Relaxed surfaces of ZnNi3N (Pm-3m)

Miller indices refer to the conventional cell with roughly a = 3.7 Å. A slab's termination, or an adsorbate's site, needn't be the most stable one. Unless it was free, the lattice is the bulk crystal's, which may come from another functional.

A (100) slab (2 N, 6 Ni and 2 Zn atoms), relaxed in r2SCAN with the first 5 atoms held:
10
Lattice="3.7247 0 0 0 3.7247 0 0 0 19.5671" pbc="T T F"
Zn 0 0 5.755
Ni 1.862 1.862 5.799
Ni 1.862 0 7.602
Ni 0 1.862 7.602
N 1.862 1.862 7.602
Zn 0 0 9.464
Ni 1.862 1.862 9.469
Ni 1.862 0 11.213
Ni 0 1.862 11.213
N 1.862 1.862 11.373

A (100) slab (2 N, 6 Ni and 2 Zn atoms), relaxed in r2SCAN with the first 5 atoms held:
10
Lattice="3.7247 0 0 0 3.7247 0 0 0 19.5671" pbc="T T F"
N 1.862 1.862 5.696
Ni 1.862 0 5.856
Ni 0 1.862 5.856
Zn 0 0 7.602
Ni 1.862 1.862 7.602
Ni 1.862 0 9.444
Ni 0 1.862 9.444
N 1.862 1.862 9.484
Zn 0 0 11.311
Ni 1.862 1.862 11.277

A (100) slab with H added as an adsorbate (1 H, 4 N, 12 Ni and 4 Zn atoms), relaxed in r2SCAN with the first 10 atoms held:
21
Lattice="3.7247 3.7247 0 -3.7247 3.7247 0 0 0 19.5671" pbc="T T F"
N -1.862 1.862 5.696
N 1.862 1.862 5.696
Ni 0 1.862 5.856
Ni -1.862 3.725 5.856
Ni 1.862 3.725 5.856
Ni 0 5.587 5.856
Zn 0 0 7.602
Ni -1.862 1.862 7.602
Ni 1.862 1.862 7.602
Zn 0 3.725 7.602
Ni 0 1.862 9.177
N -1.838 1.862 9.518
N 1.838 1.862 9.518
Ni -1.862 3.725 9.531
Ni 1.862 3.725 9.531
Ni 0 5.587 9.535
Ni -1.271 1.862 11.273
Ni 1.271 1.862 11.273
Zn 0 3.977 11.37
Zn 0 7.197 11.37
H 0 1.862 12.378

A (100) slab with H added as an adsorbate (1 H, 4 N, 12 Ni and 4 Zn atoms), relaxed in r2SCAN with the first 10 atoms held:
21
Lattice="3.7247 3.7247 0 -3.7247 3.7247 0 0 0 19.5671" pbc="T T F"
N -1.862 1.862 5.696
N 1.862 1.862 5.696
Ni 0 1.862 5.856
Ni -1.862 3.725 5.856
Ni 1.862 3.725 5.856
Ni 0 5.587 5.856
Zn 0 0 7.602
Ni -1.862 1.862 7.602
Ni 1.862 1.862 7.602
Zn 0 3.725 7.602
Ni 1.868 3.747 9.357
Ni 0.023 5.592 9.357
N -1.843 1.882 9.492
Ni 0.021 1.858 9.546
N 1.884 1.884 9.479
Ni -1.867 3.746 9.546
Ni 2.104 2.104 11.295
Zn -0.004 3.721 11.292
Ni 1.818 5.543 11.266
Zn 0.065 0.065 11.39
H 2.664 2.664 12.614

A (100) slab (4 N, 12 Ni and 4 Zn atoms), relaxed in r2SCAN with the first 10 atoms held:
20
Lattice="3.7247 3.7247 0 -3.7247 3.7247 0 0 0 19.5671" pbc="T T F"
N -1.862 1.862 5.696
N 1.862 1.862 5.696
Ni 0 1.862 5.856
Ni -1.862 3.725 5.856
Ni 1.862 3.725 5.856
Ni 0 5.587 5.856
Zn 0 0 7.602
Ni -1.862 1.862 7.602
Ni 1.862 1.862 7.602
Zn 0 3.725 7.602
Ni 0 1.862 9.438
Ni -1.862 3.725 9.443
Ni 1.862 3.725 9.443
Ni 0 5.587 9.448
N -1.863 1.862 9.483
N 1.863 1.862 9.483
Zn 0 0 11.305
Ni -1.859 1.862 11.277
Ni 1.859 1.862 11.277
Zn 0 3.725 11.305
